Relaxed structures from a DFT study of these cases:
- Fe on Ga's site with added H near the interface of amorphous Al2O3 on amorphous InGaZnO4
- Fe on Ga's site near the interface of amorphous Al2O3 on amorphous InGaZnO4

They can include metastable forms and reference structures, such as a clean host or a free molecule. Learned potentials proposed many of the starting structures, and made any amorphous part.

A periodic cell (Al52FeGa19In20O158Zn20, charge +3, net moment 2 μB), relaxed in r2SCAN:
270
Lattice="11 0 0 0 11 0 0 0 25.6374" pbc="T T T"
Ga 8.276 3.729 0.103
O 7.582 9.467 0.208
O 0.276 9.896 0.228
In 2.612 3.973 0.496
Zn 6.827 0.14 0.744
Zn 3.501 0.556 0.676
O 5.729 7.194 0.668
In 9.416 9.083 1.045
Ga 5.705 5.307 1.091
In 3.61 7.539 1.079
O 1.421 7.722 1.134
O 5.808 3.217 1.169
O 9 5.208 1.179
In 0.019 6.14 1.208
O 3.855 5.404 1.336
Zn 0.104 2.878 1.603
O 9.142 3.009 1.625
O 3.338 9.838 1.62
O 0.27 0.962 1.691
O 3.01 2.206 1.661
Zn 1.462 9.638 1.824
O 0.952 4.47 2.215
O 5.779 0.291 2.404
O 9.644 7.509 2.524
O 8.762 10.59 2.465
Ga 5.824 2.134 2.587
O 6.407 5.556 2.879
Zn 8.438 5.84 3.047
Ga 10.339 0.276 3.105
O 4.311 7.717 3.099
Ga 2.856 2.043 3.471
O 0.391 9.722 3.483
In 4.261 9.898 3.519
Zn 8.901 2.897 3.576
O 1.048 6.709 3.693
O 7.229 2.073 3.768
O 4.618 2.695 3.91
Zn 4.99 4.715 3.986
Ga 1.347 4.876 4.006
Ga 10.733 7.971 3.967
In 7.361 10.924 4.144
O 2.912 0.39 4.224
Zn 2.866 7.129 4.241
O 9.389 4.573 4.302
In 6.028 7.338 4.314
O 1.652 3.023 4.414
O 10.123 1.479 4.483
O 6.009 9.4 4.52
O 3.217 5.208 4.612
O 7.931 6.887 5.002
Zn 1.578 10.194 5.025
O 2.928 8.833 5.127
Ga 5.685 2.455 5.543
O 8.762 10.094 5.495
O 6.182 4.245 5.551
Zn 0.14 2.976 5.694
O 10.648 8.137 5.766
O 6.572 0.936 5.94
O 0.858 4.941 5.937
In 8.306 4.984 6.007
O 5.065 6.829 6.155
In 2.784 4.103 6.443
In 9.76 0.585 6.495
In 8.664 8.252 6.576
O 4.133 2.404 6.654
O 0.835 10.789 6.727
Zn 0.277 6.564 6.763
In 3.841 8.286 6.923
O 9.698 2.68 7.027
Zn 2.723 0.948 7.068
O 1.5 2.569 7.224
O 4.161 10.392 7.299
Zn 5.682 5.4 7.354
O 9.391 6.323 7.416
O 1.718 7.708 7.634
In 6.354 10.812 7.64
O 7.411 4.444 7.83
O 7.04 8.811 7.791
Ga 0.808 9.331 7.882
O 8.409 0.442 8.138
O 4.006 4.556 8.154
In 8.049 2.564 8.547
Ga 4.382 2.664 8.617
O 10.11 9.099 8.61
O 6.043 1.839 8.698
In 0.197 3.089 8.8
O 4.151 8.293 9.038
O 3.31 1.127 9.098
Zn 8.536 5.523 9.054
Ga 3.871 10.205 9.19
O 5.901 6.098 9.317
O 1.942 9.775 9.369
O 10.921 1.143 9.497
Zn 2.196 7.697 9.634
In 6.274 8.114 9.608
O 9.405 3.821 9.688
O 5.682 10.295 9.859
O 1.639 3.964 10.021
Ga 4.45 5.247 10.034
In 9.349 10.944 9.979
Zn 1.621 0.567 10.064
Ga 9.999 7.97 10.113
O 8.343 7.109 10.235
O 4.434 3.414 10.431
O 0.456 6.94 10.378
Zn 6.105 1.169 10.58
O 8.037 1.494 10.588
O 3.128 6.43 10.784
Ga 2.779 3.05 11.241
O 9.788 9.412 11.304
In 1.019 5.307 11.605
O 2.146 1.404 11.68
In 9.143 2.789 11.773
O 3.422 9.141 11.839
O 5.163 5.908 12.026
Fe 4.238 7.343 11.983
Zn 8.119 6.37 12.063
O 5.803 8.317 12.15
O 5.188 1.125 12.239
O 10.93 3.58 12.293
O 8.131 4.568 12.399
Zn 5.013 10.233 12.449
O 2.679 4.275 12.595
O 10.091 0.953 12.758
Ga 0.9 1.263 13.014
Ga 9.862 9.138 13.138
O 8.399 7.872 13.245
Ga 2.242 9.149 13.271
O 3.327 7.195 13.405
O 0.563 8.297 13.391
Zn 4.238 4.75 13.506
Ga 5.929 2.001 13.643
O 0.299 5.66 13.585
O 7.784 2.185 13.678
O 5.856 3.821 13.947
Ga 6.75 8.401 13.87
O 1.597 10.775 13.871
Al 7.728 4.065 14.049
Al 0.034 3.981 14.099
O 6.295 10.165 14.07
O 0.942 2.468 14.342
Al 0.568 6.995 14.625
O 9.554 9.975 14.711
In 9.317 1.099 14.811
O 9.395 3.725 14.863
O 7.487 5.617 14.999
O 3.165 9.179 14.968
O 5.33 1.445 15.339
O 4.162 5.698 15.342
O 5.728 7.602 15.254
Al 3.715 7.507 15.38
O 2.019 6.755 15.544
Al 2.039 10.435 15.618
O 10.239 7.254 15.717
Al 6.2 10.932 15.667
O 3.101 3.412 15.771
Al 5.862 5.702 15.831
O 0.688 4.285 15.985
Al 2.455 5.049 16.044
Al 1.427 2.516 16.064
Al 8.654 6.505 16.074
O 7.822 0.344 16.221
Al 9.88 8.997 16.212
O 2.299 1.007 16.276
O 8.175 8.262 16.317
O 0.586 9.639 16.321
Al 4.618 2.761 16.38
O 10.558 1.875 16.508
Al 9.792 3.551 16.689
O 5.785 4.097 16.73
O 5.545 9.746 16.788
Al 6.542 8.23 16.956
O 8.921 5.131 17.185
O 8.081 2.799 17.283
O 3.939 7.676 17.286
O 6.666 6.398 17.369
Al 7.284 4.313 17.644
O 2.794 10.17 17.64
Al 7.899 1.142 17.794
O 2.505 5.243 17.806
O 4.327 1.955 17.903
Al 4.237 9.312 17.88
O 1.573 2.598 18.025
Al 1.06 9.597 18.03
Al 2.673 1.068 18.118
Al 2.748 6.876 18.366
O 10.166 9.099 18.383
O 10.345 3.518 18.49
O 1.391 7.963 18.542
Al 10.905 1.781 18.601
Al 1.174 4.305 18.641
O 6.485 0.518 18.66
O 9.341 0.796 18.742
O 6.756 8.506 18.726
O 0.911 0.203 18.791
O 0.136 5.747 18.872
Al 9.477 5.048 19.218
Al 7.224 6.786 19.158
Al 10.718 7.437 19.227
O 7.473 4.767 19.34
O 8.966 6.849 19.301
Al 5.125 1.518 19.454
Al 9.491 10.267 19.601
O 4.577 9.353 19.654
Al 6.402 9.977 19.816
O 3.391 0.875 19.858
O 3.486 6.734 19.955
O 1.906 4.243 20.329
O 0.473 1.908 20.414
O 5.976 2.839 20.415
O 5.973 6.414 20.372
O 8.026 10.154 20.506
Al 0.98 0.192 20.69
Al 6.159 4.652 20.791
Al 4.862 7.773 20.768
O 2.087 9.765 20.83
O 5.621 0.38 20.92
O 9.777 4.692 20.939
O 0.14 7.489 20.949
O 10.477 10.306 21.018
Al 3.764 10.472 20.957
Al 2.965 5.47 21.074
Al 1.3 3.001 21.461
O 6.208 8.809 21.486
O 4.394 4.574 21.658
Al 6.582 1.74 21.753
Al 0.069 5.795 21.79
Al 1.678 8.17 21.753
O 3.623 8.263 22.006
O 1.839 6.292 22.147
Al 7.632 9.59 22.132
O 8.245 2.308 22.255
O 7.195 4.833 22.3
Al 8.886 4.161 22.399
O 0.986 0.447 22.513
O 2.692 2.435 22.479
O 0.467 3.991 22.625
Al 10.626 10.196 22.825
O 3.875 10.937 22.762
Al 4.137 3.345 22.91
O 9.827 5.992 23.046
O 9.089 9.052 22.972
O 7.108 0.101 23.099
O 5.599 2.342 23.129
Al 2.452 0.841 23.297
O 0.777 8.829 23.266
O 5.056 6.48 23.602
Al 4.157 7.938 23.634
Al 6.593 5.764 23.69
Al 5.366 10.855 23.732
Al 8.459 1.348 23.765
Al 9.31 7.458 23.768
O 9.947 0.441 24.14
O 9.311 3.7 24.173
O 7.612 7.146 24.207
O 5.385 9.148 24.241
Al 0.093 3.941 24.314
O 4.06 3.458 24.678
O 2.851 8.069 24.776
O 2.117 0.533 24.959
Al 5.69 2.622 25.039
Al 1.061 8.383 25.007
O 6.678 4.623 25.096
O 7.521 1.952 25.186
O 1.01 5.121 25.245
Al 6.567 8.207 25.179
O 5.199 0.796 25.253
O 0.512 2.545 25.301
O 10.274 7.627 25.262
Al 0.382 0.725 25.447

A periodic cell (Al52FeGa19In20O158Zn20, charge +2, net moment 1 μB), relaxed in r2SCAN:
270
Lattice="11 0 0 0 11 0 0 0 25.6374" pbc="T T T"
O 7.573 9.491 0.227
O 0.271 9.921 0.24
Ga 8.304 3.76 0.314
In 2.58 3.958 0.508
Zn 6.948 0.264 0.686
Zn 3.54 0.552 0.673
O 5.697 7.196 0.654
Ga 5.697 5.312 1.076
O 8.975 5.335 1.099
In 3.576 7.522 1.086
O 1.391 7.727 1.145
In 9.408 9.092 1.052
O 5.849 3.239 1.177
In 10.954 6.145 1.166
O 3.843 5.392 1.345
O 9.091 2.668 1.611
Zn 10.997 2.901 1.638
O 3.334 9.84 1.621
O 0.414 0.974 1.743
O 3.089 2.205 1.66
Zn 1.456 9.655 1.837
O 0.94 4.479 2.193
O 5.832 0.3 2.374
O 9.641 7.554 2.542
O 8.785 10.612 2.465
Ga 5.788 2.135 2.577
O 6.397 5.574 2.868
Zn 8.453 5.823 2.95
Ga 10.358 0.321 3.079
O 4.299 7.719 3.097
Ga 2.843 2.039 3.455
Zn 8.854 2.897 3.503
O 0.392 9.745 3.5
In 4.271 9.904 3.504
O 1.037 6.718 3.731
O 7.151 2.128 3.834
O 4.593 2.713 3.904
Zn 4.97 4.722 3.953
Ga 1.335 4.88 3.99
Ga 10.731 7.997 3.974
In 7.364 10.939 4.117
O 2.938 0.402 4.248
Zn 2.858 7.136 4.243
O 9.374 4.563 4.264
In 6.037 7.338 4.284
O 1.636 3.024 4.385
O 10.107 1.482 4.49
O 6.015 9.405 4.501
O 3.205 5.213 4.609
O 7.933 6.904 4.997
Zn 1.583 10.211 5.021
O 2.928 8.844 5.124
Ga 5.743 2.466 5.485
O 6.169 4.281 5.532
O 8.744 10.079 5.48
Zn 0.139 2.966 5.67
O 10.658 8.154 5.785
O 6.606 0.939 5.949
O 0.858 4.924 5.941
In 8.291 4.999 5.957
O 5.082 6.842 6.14
In 2.805 4.103 6.436
In 9.762 0.565 6.462
O 4.18 2.413 6.63
In 8.657 8.244 6.555
Zn 0.278 6.557 6.742
O 0.835 10.785 6.732
In 3.856 8.292 6.9
Zn 2.775 0.96 7.023
O 9.743 2.647 7.048
O 1.533 2.555 7.205
Zn 5.679 5.381 7.322
O 4.18 10.403 7.281
O 9.386 6.323 7.4
O 1.731 7.696 7.637
In 6.373 10.819 7.632
O 7.43 4.411 7.787
O 7.06 8.825 7.796
Ga 0.821 9.319 7.869
O 8.438 0.429 8.132
O 4.034 4.553 8.16
In 8.074 2.549 8.527
Ga 4.414 2.675 8.587
O 10.141 9.098 8.643
O 6.067 1.833 8.699
In 0.208 3.072 8.768
Zn 8.516 5.517 9.021
O 4.173 8.303 9.005
O 3.331 1.142 9.088
Ga 3.884 10.219 9.164
O 5.984 6.09 9.281
O 1.966 9.781 9.358
O 10.934 1.169 9.58
Zn 2.244 7.698 9.622
In 6.276 8.119 9.589
O 9.412 3.819 9.682
O 5.678 10.297 9.87
O 1.633 3.966 10.008
In 9.373 10.921 9.962
Zn 1.652 0.573 10.058
Ga 4.606 5.234 10.126
Ga 10.026 7.95 10.127
O 8.371 7.094 10.232
O 4.476 3.391 10.429
O 0.511 6.952 10.405
Zn 6.114 1.177 10.577
O 8.051 1.465 10.586
O 3.26 6.485 10.768
Ga 2.798 3.061 11.202
O 9.793 9.396 11.316
In 0.981 5.28 11.595
O 2.167 1.421 11.685
In 9.151 2.777 11.748
O 3.404 9.146 11.874
O 5.247 5.875 11.981
Zn 8.004 6.339 12.022
Fe 4.25 7.333 12.015
O 5.788 8.303 12.104
O 5.197 1.123 12.241
O 10.925 3.574 12.304
O 8.125 4.541 12.394
Zn 4.989 10.235 12.422
O 2.701 4.316 12.54
O 10.1 0.973 12.778
Ga 0.909 1.287 13.012
Ga 9.834 9.091 13.136
O 8.359 7.838 13.227
Ga 2.207 9.185 13.269
O 3.375 7.155 13.395
O 0.557 8.29 13.405
Zn 4.266 4.76 13.467
O 0.317 5.651 13.592
Ga 5.925 1.988 13.653
O 7.776 2.17 13.696
Ga 6.727 8.385 13.865
O 1.583 10.796 13.897
O 5.852 3.809 13.958
Al 7.729 4.049 14.046
Al 0.031 3.98 14.11
O 6.268 10.145 14.062
O 0.978 2.494 14.338
Al 0.568 6.985 14.637
O 9.531 9.95 14.696
In 9.311 1.08 14.807
O 9.394 3.727 14.862
O 7.476 5.601 14.996
O 3.13 9.148 14.963
O 5.711 7.587 15.249
O 5.32 1.428 15.347
O 4.151 5.684 15.343
Al 3.697 7.491 15.41
O 2.01 6.741 15.562
Al 2.03 10.424 15.643
O 10.221 7.243 15.71
Al 6.19 10.912 15.665
O 3.095 3.403 15.791
Al 5.853 5.677 15.829
O 0.677 4.281 15.999
Al 1.421 2.511 16.071
Al 2.449 5.037 16.058
Al 8.637 6.491 16.075
O 7.817 0.32 16.216
Al 9.859 8.986 16.202
O 2.293 1.002 16.287
O 8.16 8.251 16.315
O 0.559 9.634 16.329
Al 4.609 2.743 16.393
O 10.555 1.868 16.49
Al 9.787 3.542 16.687
O 5.777 4.079 16.736
O 5.524 9.726 16.779
Al 6.526 8.214 16.956
O 8.91 5.117 17.183
O 8.076 2.781 17.27
O 3.924 7.661 17.295
O 6.656 6.384 17.361
Al 7.278 4.291 17.648
O 2.774 10.149 17.622
Al 7.89 1.124 17.791
O 2.496 5.234 17.819
O 4.319 1.945 17.92
Al 4.221 9.301 17.885
O 1.559 2.595 18.029
Al 1.034 9.589 18.042
Al 2.66 1.065 18.13
Al 2.729 6.867 18.381
O 10.157 9.097 18.41
O 10.33 3.511 18.491
O 6.476 0.502 18.644
Al 10.897 1.778 18.614
O 1.375 7.957 18.553
O 9.336 0.79 18.737
Al 1.159 4.302 18.651
O 6.739 8.49 18.72
O 0.905 0.2 18.79
O 0.119 5.747 18.862
Al 9.463 5.046 19.213
Al 7.203 6.771 19.162
Al 10.699 7.433 19.244
O 7.471 4.748 19.34
O 8.947 6.843 19.295
Al 5.127 1.508 19.475
O 4.553 9.33 19.649
Al 9.479 10.272 19.622
Al 6.384 9.957 19.819
O 3.354 0.875 19.863
O 3.46 6.727 19.968
O 1.878 4.244 20.343
O 0.463 1.909 20.413
O 5.947 6.382 20.358
O 5.998 2.799 20.451
O 8.007 10.158 20.506
Al 0.986 0.193 20.694
Al 6.148 4.617 20.811
Al 4.85 7.753 20.779
O 2.081 9.757 20.832
O 5.572 0.348 20.883
O 9.773 4.721 20.937
O 0.114 7.483 20.971
O 10.471 10.327 21.033
Al 3.765 10.474 20.959
Al 2.946 5.465 21.087
Al 1.287 2.991 21.475
O 6.211 8.778 21.461
O 4.378 4.564 21.646
Al 6.605 1.66 21.83
Al 0.052 5.795 21.812
Al 1.665 8.18 21.772
O 3.612 8.251 22.019
Al 7.598 9.619 22.147
O 1.816 6.287 22.163
O 8.271 2.347 22.254
O 7.193 4.859 22.308
Al 8.88 4.202 22.396
O 0.994 0.474 22.505
O 2.686 2.457 22.497
O 0.425 3.974 22.633
Al 10.611 10.242 22.85
O 3.866 10.94 22.762
Al 4.138 3.362 22.929
O 6.987 0.105 23.009
O 9.072 9.084 22.986
O 5.609 2.395 23.133
O 9.784 5.952 23.084
Al 2.458 0.853 23.302
O 0.771 8.864 23.269
O 5.029 6.449 23.588
Al 4.145 7.917 23.649
Al 6.583 5.769 23.714
Al 9.281 7.47 23.77
Al 5.349 10.842 23.753
Al 8.714 1.733 23.877
O 10.008 0.538 24.174
O 9.318 3.553 24.211
O 7.581 7.179 24.197
Al 0.108 3.94 24.335
O 5.36 9.134 24.254
O 4.059 3.48 24.695
O 2.829 8.058 24.779
O 2.14 0.532 24.962
Al 5.718 2.654 25.028
Al 1.044 8.404 25.014
O 6.697 4.618 25.102
O 5.2 0.819 25.245
O 7.508 1.962 25.185
O 1.003 5.155 25.219
O 10.273 7.668 25.232
Al 6.559 8.234 25.206
O 0.589 2.582 25.348
Al 0.437 0.75 25.501

A periodic cell (Al52FeGa19In20O158Zn20, charge +2, net moment 3 μB), relaxed in r2SCAN:
270
Lattice="11 0 0 0 11 0 0 0 25.6374" pbc="T T T"
Ga 8.3 3.725 0.318
O 7.596 9.476 0.258
O 0.285 9.915 0.275
In 2.589 3.941 0.499
Zn 6.922 0.241 0.646
Zn 3.556 0.519 0.653
O 5.732 7.178 0.684
Ga 5.712 5.291 1.098
O 8.998 5.3 1.086
In 10.966 6.134 1.141
In 3.597 7.496 1.077
O 1.406 7.706 1.145
In 9.426 9.072 1.1
O 5.888 3.211 1.204
O 3.858 5.371 1.344
O 3.105 2.184 1.621
O 9.063 2.635 1.638
Zn 10.966 2.884 1.64
O 3.38 9.786 1.577
O 0.422 0.969 1.776
Zn 1.503 9.627 1.843
O 0.932 4.454 2.18
O 5.863 0.258 2.348
Ga 5.847 2.079 2.591
O 9.673 7.504 2.579
O 8.855 10.527 2.59
O 6.431 5.526 2.907
Zn 8.494 5.752 2.933
Ga 10.425 0.288 3.146
O 4.348 7.678 3.098
Ga 2.873 1.981 3.405
In 4.371 9.863 3.439
Zn 8.858 2.801 3.54
O 0.454 9.699 3.515
O 1.099 6.697 3.751
O 7.163 2.031 3.905
O 4.617 2.648 3.897
Ga 1.364 4.843 3.946
Zn 5.02 4.648 3.997
Ga 10.785 7.962 3.995
O 2.98 0.319 4.125
In 7.463 10.87 4.227
O 9.351 4.495 4.259
Zn 2.919 7.109 4.261
In 6.097 7.288 4.293
O 1.682 2.959 4.372
O 6.094 9.342 4.466
O 10.108 1.403 4.577
O 3.232 5.162 4.575
Zn 1.685 10.162 4.992
O 7.966 6.886 5.099
O 3.039 8.816 5.156
Ga 5.71 2.326 5.505
Zn 0.068 2.885 5.622
O 6.149 4.14 5.61
O 8.767 10.06 5.718
O 0.827 4.82 5.848
O 10.769 8.133 5.819
O 6.507 0.772 5.978
In 8.319 4.961 5.968
O 5.121 6.755 6.161
In 2.749 3.916 6.272
O 4.055 2.196 6.562
Zn 0.354 6.461 6.658
In 8.73 8.19 6.711
O 0.945 10.688 6.74
In 9.828 0.477 6.752
In 3.961 8.221 6.92
Zn 2.618 0.827 7.132
O 9.688 2.578 7.076
O 1.443 2.477 7.18
Zn 5.717 5.288 7.337
O 9.519 6.226 7.362
O 1.923 7.555 7.602
O 4.25 10.148 7.573
In 6.419 10.73 7.729
O 7.497 4.485 7.831
Ga 0.857 9.123 7.751
O 7.007 8.698 7.918
O 3.93 4.423 7.998
O 8.378 0.388 8.364
O 10.166 8.883 8.445
Ga 4.308 2.544 8.458
In 8.046 2.571 8.521
O 6.028 1.926 8.559
In 0.236 2.989 8.804
Zn 8.744 5.487 9.009
O 3.23 1.034 9.092
O 5.765 5.956 9.31
O 1.903 9.599 9.344
O 10.801 1.016 9.423
Ga 3.807 10.13 9.438
Zn 2.139 7.508 9.594
O 9.496 3.803 9.668
O 4.29 8.309 9.726
Ga 4.222 5.125 9.778
In 6.435 7.885 9.775
O 5.66 10.752 9.903
Zn 1.462 0.37 10.028
O 1.701 3.874 9.992
Ga 10.036 7.989 10.071
O 8.427 7.027 10.194
O 4.427 3.302 10.309
In 9.146 0.144 10.386
O 0.441 6.88 10.372
Zn 5.924 1.754 10.601
O 7.874 1.798 10.644
O 3.118 6.236 10.76
O 6.476 9.903 10.805
Ga 2.807 2.89 11.191
O 9.822 9.408 11.271
O 2.02 1.306 11.588
In 1.169 5.285 11.595
Fe 4.077 7.759 11.628
In 9.141 3.014 11.731
O 3.538 9.604 11.834
Zn 7.905 6.48 12.052
O 5.993 7.522 12.13
O 5.118 1.389 12.298
O 10.956 3.646 12.289
O 8.087 4.677 12.411
Zn 5.174 10.477 12.431
O 2.755 4.107 12.542
O 10.008 1.002 12.565
Ga 0.833 1.236 12.974
Ga 9.881 9.088 13.116
O 3.361 7.478 13.287
O 8.413 7.914 13.274
Ga 2.359 9.208 13.298
O 0.605 8.349 13.354
O 0.502 5.664 13.579
Ga 5.938 2.144 13.707
O 7.787 2.289 13.742
Zn 4.007 4.516 13.801
Ga 6.652 8.299 13.756
O 5.845 3.965 13.939
O 1.541 10.796 13.888
O 6.266 10.107 14.01
Al 0.058 4.031 14.092
Al 7.74 4.17 14.065
O 0.85 2.439 14.32
Al 0.626 7.05 14.574
O 9.577 10.048 14.637
In 9.296 1.143 14.778
O 9.413 3.861 14.849
O 7.475 5.691 15.014
O 3.167 9.284 15.054
O 4.123 5.758 15.331
Al 3.686 7.565 15.265
O 5.721 7.631 15.264
O 5.33 1.477 15.351
O 2.006 6.829 15.589
O 10.237 7.305 15.608
Al 1.992 10.485 15.642
Al 6.183 10.924 15.613
O 3.117 3.473 15.693
Al 5.833 5.762 15.822
Al 1.376 2.54 16.049
O 0.71 4.307 15.958
Al 2.419 5.121 16.07
Al 8.677 6.554 16.053
Al 9.866 9.041 16.114
O 7.802 0.37 16.175
O 2.288 1.065 16.278
Al 4.601 2.785 16.408
O 8.202 8.299 16.356
O 0.53 9.701 16.356
O 10.514 1.926 16.472
Al 9.751 3.594 16.684
O 5.755 4.141 16.715
O 5.543 9.779 16.774
Al 6.537 8.258 16.951
O 8.049 2.85 17.241
O 8.92 5.186 17.178
O 3.94 7.701 17.273
O 6.649 6.418 17.378
Al 7.262 4.381 17.629
O 2.759 10.217 17.659
Al 7.875 1.179 17.759
O 2.493 5.264 17.823
Al 4.206 9.341 17.843
O 4.292 2.01 17.929
O 1.54 2.642 18.011
Al 2.639 1.104 18.137
Al 1.02 9.624 18.068
Al 2.752 6.915 18.354
O 10.315 3.554 18.482
O 10.188 9.134 18.492
O 6.468 0.563 18.633
Al 10.878 1.825 18.628
O 1.387 7.987 18.556
O 9.317 0.836 18.721
Al 1.157 4.342 18.666
O 6.746 8.535 18.719
O 0.889 0.253 18.8
O 0.118 5.784 18.877
Al 9.457 5.089 19.224
Al 7.209 6.822 19.168
O 7.476 4.782 19.336
O 8.95 6.88 19.324
Al 10.706 7.477 19.266
Al 5.121 1.557 19.474
O 4.549 9.373 19.629
Al 9.474 10.325 19.631
Al 6.377 10.004 19.802
O 3.343 0.929 19.871
O 3.471 6.753 19.953
O 1.89 4.266 20.346
O 0.455 1.953 20.419
O 5.958 6.42 20.367
O 6.001 2.837 20.453
O 7.996 10.206 20.503
Al 0.977 0.231 20.702
Al 6.16 4.654 20.81
Al 4.848 7.792 20.755
O 2.076 9.791 20.838
O 5.567 0.388 20.876
O 9.78 4.743 20.943
Al 3.761 10.514 20.939
O 0.12 7.511 20.994
Al 2.958 5.497 21.08
O 10.454 10.385 21.054
Al 1.301 3.016 21.482
O 6.199 8.818 21.458
O 4.386 4.596 21.651
Al 6.609 1.686 21.822
Al 0.059 5.817 21.82
Al 1.673 8.203 21.778
O 3.615 8.254 22.019
Al 7.603 9.637 22.134
O 8.281 2.356 22.248
O 1.824 6.302 22.165
O 7.203 4.873 22.315
Al 8.891 4.212 22.399
O 0.996 0.509 22.512
O 2.698 2.478 22.507
O 0.426 3.982 22.639
O 3.869 10.949 22.756
Al 4.152 3.387 22.929
Al 10.614 10.261 22.857
O 6.995 0.119 23.006
O 9.07 9.091 22.983
O 5.623 2.419 23.131
O 9.796 5.961 23.098
Al 2.466 0.869 23.304
O 0.778 8.89 23.281
O 5.038 6.45 23.629
Al 4.155 7.919 23.646
Al 6.592 5.766 23.731
Al 5.355 10.835 23.733
Al 9.285 7.482 23.774
Al 8.716 1.725 23.867
O 10.011 0.532 24.189
O 9.321 3.545 24.216
O 7.593 7.173 24.213
Al 0.109 3.927 24.338
O 5.375 9.133 24.267
O 4.075 3.483 24.699
O 2.836 8.053 24.776
O 2.14 0.526 24.961
Al 5.727 2.655 25.028
Al 1.055 8.41 25.019
O 6.697 4.602 25.114
O 5.205 0.816 25.224
O 7.515 1.951 25.18
O 1.02 5.138 25.213
O 10.279 7.675 25.243
Al 6.572 8.225 25.222
O 0.579 2.57 25.365
Al 0.443 0.739 25.52
